Relaxed surfaces of Ta4Ge5Pt5 (I-4)

Miller indices refer to the conventional cell with roughly a = 9.4 Å, c = 6.0 Å. A slab's termination, or an adsorbate's site, needn't be the most stable one. Unless it was free, the lattice is the bulk crystal's, which may come from another functional.

A (110) slab (20 Ge, 20 Pt and 16 Ta atoms), relaxed in r2SCAN:
56
Lattice="6.0323 0 0 0 13.3812 0 0 0 28.2812" pbc="T T F"
Ge 2.604 13.231 7.734
Pt 4.651 8.95 8.197
Pt 1.573 2.102 8.272
Ge 3.132 4.195 8.572
Ge 0.192 10.957 8.657
Ta 5.929 4.068 8.825
Ta 2.974 10.802 8.786
Pt 1.367 5.995 9.527
Pt 4.441 12.666 9.631
Ge 2.975 7.954 9.856
Ge 5.987 1.286 9.987
Ta 3.028 1.375 10.136
Ta 6.025 8.093 10.094
Pt 4.563 3.357 10.823
Pt 1.553 10.032 10.822
Ta 3.013 5.358 11.405
Ta 0.033 12.03 11.489
Ge 6.017 5.422 11.608
Ge 2.999 12.098 11.681
Pt 1.432 0.709 12.038
Pt 4.445 7.392 11.975
Ta 0.017 2.665 12.827
Ge 0.05 9.191 12.844
Ta 3.058 9.354 12.792
Ge 3.065 2.516 12.87
Pt 1.616 4.584 13.396
Pt 4.644 11.26 13.451
Ge 3.033 6.685 14.108
Ge 0.017 0.006 14.173
Pt 1.628 8.811 14.831
Pt 4.632 2.107 14.885
Ge 0.048 4.175 15.412
Ge 3.066 10.881 15.438
Ta 3.033 4.026 15.454
Ta 0.042 10.718 15.489
Pt 4.448 5.982 16.243
Pt 1.429 12.68 16.306
Ge 6.015 7.974 16.6
Ge 3.001 1.268 16.673
Ta 3.049 8.042 16.792
Ta 6.029 1.333 16.876
Pt 1.547 3.334 17.458
Pt 4.569 10.04 17.46
Ta 0.011 5.315 18.145
Ta 3.009 11.979 18.187
Ge 2.971 5.405 18.294
Ge 5.992 12.118 18.425
Pt 1.425 7.406 18.65
Pt 4.383 0.696 18.754
Ta 2.913 2.623 19.456
Ta 5.99 9.27 19.495
Ge 3.208 9.115 19.624
Ge 0.116 2.495 19.709
Pt 4.59 4.589 20.01
Pt 1.635 11.122 20.085
Ge 5.62 6.841 20.547

A (110) slab (10 Ge, 10 Pt and 8 Ta atoms), relaxed in r2SCAN with the first 11 atoms held:
28
Lattice="6.0323 0 0 3.0162 6.6906 0 0 0 27.5758" pbc="T T F"
Ta 3.016 5.349 11.47
Ge 6.008 5.402 11.629
Pt 1.418 0.705 12.021
Ta 6.032 2.67 12.799
Ge 3.04 2.511 12.852
Pt 7.63 4.571 13.435
Ge 0 0 14.141
Pt 4.614 2.119 14.846
Ge 6.056 4.179 15.429
Ta 3.016 4.02 15.482
Pt 4.435 5.985 16.26
Ge 5.635 6.552 7.707
Pt 1.56 2.086 8.227
Ge 3.111 4.176 8.628
Ta 5.927 4.098 8.73
Pt 7.427 5.951 9.585
Ge 5.967 1.282 9.968
Ta 3.018 1.372 10.109
Pt 4.535 3.354 10.8
Ge 2.992 1.252 16.636
Ta 6.019 1.323 16.835
Pt 1.532 3.316 17.45
Ta 5.996 5.267 18.144
Ge 2.972 5.398 18.402
Pt 4.383 0.642 18.701
Ta 2.929 2.577 19.402
Ge 6.216 2.358 19.721
Pt 4.643 4.344 20.032

A (132) slab (25 Ge, 25 Pt and 20 Ta atoms), relaxed in r2SCAN with the first 28 atoms held:
70
Lattice="7.339 0 0 -2.3808 17.3213 0 0 0 25.7621" pbc="T T F"
Pt 6.039 0.896 11.713
Ge 1.295 12.212 11.698
Ta 6.116 3.456 11.833
Pt 1.226 4.168 11.832
Pt 3.828 7.832 11.84
Ge -1.04 8.579 11.832
Ta 3.702 10.373 11.839
Pt -1.19 11.245 11.836
Ta -1.186 13.843 11.84
Ge 3.719 15.575 11.836
Ta 1.285 17.308 11.832
Ge 1.165 1.59 11.939
Ge 3.539 5.278 11.873
Pt 1.204 14.762 11.958
Ge 0.055 5.297 13.823
Pt 2.419 11.303 13.837
Pt 2.589 0.917 13.964
Ge 5.059 1.664 13.956
Ta 2.462 3.459 13.963
Pt 4.909 4.33 13.96
Ta 4.913 6.928 13.964
Ge 2.479 8.661 13.96
Ta 0.045 10.394 13.956
Ta 2.496 13.863 13.957
Pt 4.945 14.575 13.957
Ge -0.081 15.685 13.998
Pt -0.036 7.848 14.082
Ge 4.883 11.997 14.064
Ge 6.11 8.543 7.301
Ge 1.311 11.79 7.424
Ta 1.116 6.968 7.574
Ta 3.633 10.35 7.623
Ge 3.484 5.333 7.74
Pt 3.548 7.855 7.734
Pt 1.203 4.347 7.758
Pt -1.244 11.112 7.78
Ge 0.76 1.939 7.92
Ta 0.153 13.137 9.339
Ge 4.93 1.685 9.513
Ge 0.155 15.695 9.526
Ta 7.244 0.072 9.632
Pt -0.033 7.765 9.623
Ge 4.794 12.302 9.63
Ta 2.47 3.408 9.705
Ta 4.925 6.885 9.696
Ta 0.025 10.28 9.729
Pt 2.485 11.15 9.725
Pt 2.387 0.881 9.802
Pt 4.839 4.319 9.776
Ge -0.031 5.183 9.777
Pt 5.103 14.833 9.79
Ge 2.387 8.53 9.876
Pt 6.158 0.999 16.033
Pt 1.137 4.49 15.96
Pt 3.745 7.656 15.993
Pt -1.037 11.154 16.025
Ge 1.243 12.166 16.038
Pt 1.173 14.751 16.015
Ge 3.519 15.616 16.027
Ta 3.779 0.111 16.147
Ta 6.042 3.575 16.067
Ta 1.201 6.993 16.071
Ta -1.466 16.717 16.091
Ge 1.234 2.028 16.219
Ta -1.178 13.777 16.159
Ge -1.122 8.531 16.31
Ge 3.713 5.087 16.374
Pt 2.266 0.533 18.016
Pt 5.072 14.983 17.958
Ge 0.174 15.381 18.431

A (211) slab (15 Ge, 15 Pt and 12 Ta atoms), relaxed in r2SCAN with the first 14 atoms held:
42
Lattice="7.339 0 0 3.6204 10.6212 0 0 0 23.6674" pbc="T T F"
Ta 6.116 2.104 10.914
Ta 2.434 4.222 10.921
Ta 9.765 8.478 10.919
Ta 6.083 10.596 10.925
Pt 3.634 10.6 11.638
Pt 3.67 2.107 11.786
Pt 7.399 4.109 11.831
Pt 3.511 6.361 11.837
Pt 7.375 8.602 11.838
Ge 4.935 4.34 12.523
Ge 8.379 6.357 12.584
Ge 5.04 0.027 12.747
Ge 4.86 8.486 12.652
Ge 1.184 1.976 12.753
Ta 4.889 4.214 7.545
Ta 8.534 10.551 7.535
Ta 8.576 6.359 7.552
Ta 4.877 8.413 7.558
Pt 6.134 6.309 8.099
Pt 9.773 8.472 8.287
Pt 5.923 2.08 8.378
Pt 2.519 4.387 8.385
Pt 6.184 10.395 8.384
Ge 0.086 0.096 8.993
Ge 3.456 2.086 9.031
Ge 7.346 4.179 9.129
Ge 3.835 6.402 9.292
Ge 7.291 8.281 9.293
Ta 3.664 2.13 14.431
Ta 7.306 4.244 14.415
Ta 3.629 6.372 14.409
Ta 7.297 8.488 14.436
Pt 4.872 4.25 15.145
Pt 4.76 0.004 15.228
Pt 8.541 6.365 15.169
Pt 1.249 2.224 15.271
Pt 4.885 8.405 15.257
Ge 6.18 1.945 15.71
Ge 9.824 8.688 15.686
Ge 5.842 10.619 15.724
Ge 2.447 4.279 15.901
Ge 6.099 6.351 15.896

A (101) slab (15 Ge, 15 Pt and 12 Ta atoms), relaxed in r2SCAN with the first 17 atoms held:
42
Lattice="7.339 0 0 1.2396 7.2336 0 0 0 29.7945" pbc="T T F"
Ge 3.539 5.658 12.171
Pt 1.226 4.609 12.537
Ta 6.116 3.928 12.745
Ge 1.165 2.113 13.191
Pt 6.039 1.517 13.611
Ta 3.665 0.612 13.765
Ge 7.339 6.188 14.27
Pt 4.824 5.375 14.392
Ta 2.434 4.531 14.775
Ge 4.915 3.013 15.389
Pt 2.43 2.049 15.542
Ta 7.322 1.215 15.795
Ge 3.82 6.735 16.328
Pt 1.349 6.018 16.54
Ge 1.06 3.568 17.258
Pt 6.086 2.519 17.623
Ta 3.637 1.838 17.832
Pt 3.917 6.176 7.25
Ge 3.707 3.776 7.935
Ta 1.671 5.901 8.306
Pt 1.093 3.421 8.534
Ta 6.002 2.63 8.705
Pt 5.914 0.183 9.253
Ge 1.18 0.983 9.258
Ta 4.766 6.58 9.571
Ge 7.34 5.054 10.304
Pt 4.895 4.124 10.476
Ta 2.457 3.34 10.681
Ge 5.042 1.557 11.219
Pt 2.584 0.883 11.455
Ge 5.988 0.011 18.213
Pt 4.81 6.653 18.652
Ta 2.434 5.735 18.859
Ge 4.815 4.119 19.262
Pt 2.339 3.249 19.55
Ta 7.305 2.398 19.88
Ge 2.408 0.785 20.532
Pt 8.414 7.176 20.496
Ta 5.941 6.456 20.929
Ge 0.993 4.763 21.21
Pt 6.021 3.864 21.467
Ge 5.572 1.506 21.979

A (321) slab (25 Ge, 25 Pt and 20 Ta atoms), relaxed in r2SCAN with the first 27 atoms held:
70
Lattice="7.339 0 0 1.1412 15.2899 0 0 0 27.6523" pbc="T T F"
Pt 4.873 4.302 11.516
Pt 1.275 2.402 12.164
Ge 6.044 6.5 12.15
Ta 4.815 13.217 12.263
Ge 2.561 4.6 12.586
Pt 4.75 0.218 12.67
Ta 1.158 11.153 12.736
Ge 6.099 2.472 12.983
Ta 4.843 9.081 13.23
Pt 2.441 13.314 13.175
Ge 2.28 0.384 13.399
Pt 6.05 11.354 13.585
Ta 1.186 7.018 13.703
Ge 7.316 13.695 13.797
Pt 2.394 9.247 13.923
Pt 6.135 7.346 14.57
Ge 3.565 11.445 14.557
Ta 1.195 2.872 14.669
Ge 7.42 9.545 14.992
Ta 4.877 0.808 15.143
Pt 2.271 5.163 15.077
Ge 3.62 7.417 15.389
Pt 6.16 2.968 15.581
Ta 2.364 14.026 15.636
Ge 7.14 5.329 15.806
Pt 2.43 1.009 15.991
Ta 6.046 11.962 16.11
Ta 2.449 3.5 7.714
Pt 3.408 5.779 7.943
Ta 6.124 1.326 8.048
Pt 7.407 3.479 8.413
Ge 0.899 6.028 8.472
Ta 3.634 14.578 8.494
Pt 3.678 1.521 8.729
Ge 4.975 3.916 8.937
Ta 7.293 12.482 8.992
Pt 1.188 14.67 9.038
Ge 1.191 1.583 9.731
Pt 4.915 12.836 9.748
Ta 7.314 8.192 9.842
Pt 0.985 10.541 10.248
Ge 6.224 15.008 10.174
Ta 3.614 6.201 10.372
Ge 2.39 12.794 10.531
Pt 4.947 8.318 10.763
Ta 7.324 4.175 10.864
Ge 5.852 10.705 10.861
Pt 1.175 6.43 11.215
Ta 3.662 2.084 11.299
Ge 2.47 8.77 11.325
Ge 3.704 3.335 16.142
Pt 7.235 14.176 16.324
Ge 7.311 1.034 16.89
Pt 3.646 12.262 16.945
Ta 6.088 7.768 17.146
Pt 7.15 10.057 17.399
Ge 1.215 12.097 17.432
Ge 4.886 14.471 17.449
Ta 2.409 5.681 17.59
Pt 3.667 7.866 17.946
Ge 4.609 10.163 17.877
Ta 6.121 3.575 18.076
Pt 7.334 5.824 18.35
Ge 1.263 8.265 18.289
Ta 2.537 1.408 18.534
Pt 3.651 3.709 18.692
Ge 4.867 5.967 19.01
Pt 7.333 1.755 19.27
Ge 1.269 3.888 19.547
Ge 4.891 1.544 19.724
